Relaxed structures from a DFT study of the reaction SiH2* → Si* + H2(g) (elimination from an adsorbed fragment; the group's H leaves with one of its own H atoms) bridging neighbouring atoms of two dimers in one row (Si and Si) on otherwise H-covered Si(001)-2×1

They can include metastable forms and reference structures, such as a clean host or a free molecule. Learned potentials proposed many of the starting structures, and made any amorphous part.

A slab (H48Si113), relaxed in r2SCAN+rVV10 with the first 64 atoms held:
161
Lattice="15.3748 0 0 0 15.3748 0 0 0 27.5" pbc="T T F"
H 1.922 0.789 6
H 5.766 0.789 6
H 9.609 0.789 6
H 13.453 0.789 6
H 1.922 3.055 6
H 5.766 3.055 6
H 9.609 3.055 6
H 13.453 3.055 6
H 1.922 4.633 6
H 5.766 4.633 6
H 9.609 4.633 6
H 13.453 4.633 6
H 1.922 6.899 6
H 5.766 6.899 6
H 9.609 6.899 6
H 13.453 6.899 6
H 1.922 8.476 6
H 5.766 8.476 6
H 9.609 8.476 6
H 13.453 8.476 6
H 1.922 10.742 6
H 5.766 10.742 6
H 9.609 10.742 6
H 13.453 10.742 6
H 1.922 12.32 6
H 5.766 12.32 6
H 9.609 12.32 6
H 13.453 12.32 6
H 1.922 14.586 6
H 5.766 14.586 6
H 9.609 14.586 6
H 13.453 14.586 6
Si 1.922 1.922 6.968
Si 5.766 1.922 6.968
Si 9.609 1.922 6.968
Si 13.453 1.922 6.968
Si 1.922 5.766 6.968
Si 5.766 5.766 6.968
Si 9.609 5.766 6.968
Si 13.453 5.766 6.968
Si 1.922 9.609 6.968
Si 5.766 9.609 6.968
Si 9.609 9.609 6.968
Si 13.453 9.609 6.968
Si 1.922 13.453 6.968
Si 5.766 13.453 6.968
Si 9.609 13.453 6.968
Si 13.453 13.453 6.968
Si 0 1.922 8.327
Si 3.844 1.922 8.327
Si 7.687 1.922 8.327
Si 11.531 1.922 8.327
Si 0 5.766 8.327
Si 3.844 5.766 8.327
Si 7.687 5.766 8.327
Si 11.531 5.766 8.327
Si 0 9.609 8.327
Si 3.844 9.609 8.327
Si 7.687 9.609 8.327
Si 11.531 9.609 8.327
Si 0 13.453 8.327
Si 3.844 13.453 8.327
Si 7.687 13.453 8.327
Si 11.531 13.453 8.327
Si 15.333 -0.001 9.688
Si 3.878 3.847 9.692
Si 7.652 3.846 9.692
Si 15.333 3.845 9.688
Si 11.544 3.85 9.701
Si 3.872 7.681 9.675
Si 7.656 7.683 9.676
Si 11.587 7.673 9.666
Si 15.349 7.685 9.682
Si 3.873 11.538 9.675
Si 7.656 11.535 9.676
Si 11.586 11.545 9.666
Si 15.349 11.534 9.682
Si 3.878 15.372 9.693
Si 7.652 15.372 9.692
Si 11.544 15.368 9.701
Si 9.631 7.647 10.914
Si 9.631 11.571 10.913
Si 1.916 0 10.959
Si 1.917 3.843 10.959
Si 9.587 3.862 10.999
Si 1.926 7.687 10.959
Si 1.926 11.532 10.959
Si 9.587 15.357 10.999
Si 13.441 3.846 11.136
Si 5.77 3.851 11.145
Si 5.758 7.67 11.107
Si 13.464 7.68 11.12
Si 5.759 11.548 11.106
Si 13.464 11.538 11.12
Si 5.77 15.367 11.145
Si 13.441 15.372 11.135
Si 9.721 9.609 12.115
Si 1.914 1.922 12.276
Si 9.594 1.922 12.293
Si 1.913 5.765 12.275
Si 9.568 5.797 12.335
Si 1.946 9.609 12.274
Si 9.568 13.421 12.335
Si 1.913 13.453 12.275
Si 5.762 1.922 12.539
Si 13.439 1.922 12.537
Si 13.438 5.771 12.541
Si 5.753 9.609 12.455
Si 13.489 9.609 12.503
Si 13.438 13.447 12.54
Si 5.77 5.78 12.558
Si 5.77 13.439 12.558
Si 7.875 9.609 13.463
Si 11.45 9.609 13.698
Si 0.101 1.922 13.77
Si 3.726 1.922 13.771
Si 7.786 1.922 13.791
Si 11.408 1.922 13.785
Si 0.102 5.768 13.772
Si 3.725 5.765 13.768
Si 11.404 5.781 13.796
Si 0.13 9.609 13.759
Si 3.762 9.609 13.771
Si 0.102 13.45 13.773
Si 11.404 13.437 13.796
Si 3.725 13.453 13.768
Si 7.763 5.839 13.887
Si 7.763 13.379 13.886
Si 0.711 -0.001 14.989
Si 3.119 -0.001 14.99
Si 0.71 3.844 14.99
Si 3.119 3.844 14.99
Si 10.8 3.85 15.006
Si 8.389 3.854 15.024
Si 0.725 7.691 14.987
Si 3.134 7.689 14.987
Si 10.803 7.743 14.964
Si 8.402 7.893 14.98
Si 8.402 11.326 14.979
Si 0.725 11.527 14.987
Si 3.134 11.529 14.987
Si 10.802 11.475 14.965
Si 8.388 15.364 15.024
Si 10.8 15.369 15.006
H 0.176 -0.001 16.384
H 3.655 -0.001 16.384
H 7.879 0.036 16.427
H 11.338 0 16.399
H 0.175 3.844 16.383
H 3.655 3.846 16.384
H 7.879 3.807 16.427
H 11.339 3.845 16.398
H 0.189 7.702 16.38
H 3.668 7.685 16.382
H 11.35 7.796 16.353
H 6.133 9.61 16.378
H 11.35 11.423 16.353
H 0.189 11.516 16.38
H 3.668 11.534 16.382
Si 7.624 9.609 16.477
H 7.984 9.61 17.925

A slab (H46Si113), relaxed in r2SCAN+rVV10 with the first 64 atoms held:
159
Lattice="15.3748 0 0 0 15.3748 0 0 0 27.5" pbc="T T F"
H 1.922 0.789 6
H 5.766 0.789 6
H 9.609 0.789 6
H 13.453 0.789 6
H 1.922 3.055 6
H 5.766 3.055 6
H 9.609 3.055 6
H 13.453 3.055 6
H 1.922 4.633 6
H 5.766 4.633 6
H 9.609 4.633 6
H 13.453 4.633 6
H 1.922 6.899 6
H 5.766 6.899 6
H 9.609 6.899 6
H 13.453 6.899 6
H 1.922 8.476 6
H 5.766 8.476 6
H 9.609 8.476 6
H 13.453 8.476 6
H 1.922 10.742 6
H 5.766 10.742 6
H 9.609 10.742 6
H 13.453 10.742 6
H 1.922 12.32 6
H 5.766 12.32 6
H 9.609 12.32 6
H 13.453 12.32 6
H 1.922 14.586 6
H 5.766 14.586 6
H 9.609 14.586 6
H 13.453 14.586 6
Si 1.922 1.922 6.968
Si 5.766 1.922 6.968
Si 9.609 1.922 6.968
Si 13.453 1.922 6.968
Si 1.922 5.766 6.968
Si 5.766 5.766 6.968
Si 9.609 5.766 6.968
Si 13.453 5.766 6.968
Si 1.922 9.609 6.968
Si 5.766 9.609 6.968
Si 9.609 9.609 6.968
Si 13.453 9.609 6.968
Si 1.922 13.453 6.968
Si 5.766 13.453 6.968
Si 9.609 13.453 6.968
Si 13.453 13.453 6.968
Si 0 1.922 8.327
Si 3.844 1.922 8.327
Si 7.687 1.922 8.327
Si 11.531 1.922 8.327
Si 0 5.766 8.327
Si 3.844 5.766 8.327
Si 7.687 5.766 8.327
Si 11.531 5.766 8.327
Si 0 9.609 8.327
Si 3.844 9.609 8.327
Si 7.687 9.609 8.327
Si 11.531 9.609 8.327
Si 0 13.453 8.327
Si 3.844 13.453 8.327
Si 7.687 13.453 8.327
Si 11.531 13.453 8.327
Si 15.343 0.001 9.684
Si 3.885 3.847 9.692
Si 7.656 3.846 9.691
Si 11.553 3.849 9.696
Si 15.343 3.843 9.684
Si 3.861 7.677 9.667
Si 7.659 7.686 9.679
Si 11.568 7.684 9.682
Si 15.346 7.685 9.679
Si 3.861 11.541 9.667
Si 7.659 11.532 9.679
Si 11.568 11.534 9.682
Si 15.346 11.533 9.679
Si 3.885 15.371 9.693
Si 7.656 15.373 9.691
Si 11.553 15.37 9.696
Si 1.924 0.001 10.958
Si 1.924 3.843 10.958
Si 9.597 3.859 10.989
Si 1.922 7.687 10.959
Si 9.614 7.677 10.959
Si 1.921 11.532 10.959
Si 9.614 11.542 10.959
Si 9.597 15.36 10.989
Si 13.454 0.002 11.126
Si 13.453 3.842 11.126
Si 5.778 3.852 11.146
Si 5.748 7.658 11.083
Si 13.463 7.681 11.117
Si 13.462 11.538 11.117
Si 5.748 11.56 11.083
Si 5.778 15.366 11.146
Si 1.923 1.922 12.275
Si 9.603 1.922 12.287
Si 1.924 5.765 12.274
Si 9.587 5.79 12.324
Si 1.945 9.609 12.273
Si 9.692 9.609 12.25
Si 9.587 13.429 12.324
Si 1.924 13.454 12.274
Si 5.705 9.609 12.394
Si 5.772 1.922 12.539
Si 13.451 1.922 12.532
Si 13.46 5.763 12.526
Si 13.502 9.609 12.499
Si 13.46 13.456 12.526
Si 5.778 5.784 12.555
Si 5.778 13.434 12.555
Si 7.737 9.61 13.543
Si 11.493 9.609 13.741
Si 0.11 1.922 13.769
Si 3.736 1.922 13.77
Si 7.798 1.922 13.789
Si 11.419 1.922 13.776
Si 0.115 5.767 13.769
Si 3.735 5.767 13.768
Si 11.434 5.765 13.775
Si 0.135 9.609 13.761
Si 3.764 9.609 13.765
Si 0.115 13.451 13.769
Si 3.735 13.451 13.768
Si 11.434 13.454 13.775
Si 7.785 5.848 13.868
Si 7.785 13.371 13.868
Si 0.72 0 14.988
Si 3.129 -0.001 14.988
Si 0.72 3.844 14.988
Si 3.128 3.845 14.988
Si 10.815 3.847 14.998
Si 8.404 3.861 15.015
Si 0.734 7.69 14.984
Si 3.144 7.692 14.986
Si 10.871 7.712 14.968
Si 8.479 7.842 15.017
Si 8.48 11.377 15.017
Si 0.734 11.529 14.984
Si 3.145 11.527 14.986
Si 10.871 11.507 14.968
Si 8.404 15.357 15.015
Si 10.815 15.371 14.998
Si 7.17 9.609 15.894
H 0.185 -0.001 16.382
H 3.664 -0.001 16.382
H 7.896 0.024 16.418
H 11.357 -0.001 16.389
H 0.184 3.845 16.381
H 3.664 3.846 16.382
H 7.896 3.819 16.418
H 11.357 3.846 16.389
H 0.198 7.697 16.377
H 3.675 7.691 16.38
H 11.401 7.731 16.364
H 0.197 11.52 16.377
H 3.676 11.528 16.38
H 11.402 11.487 16.364
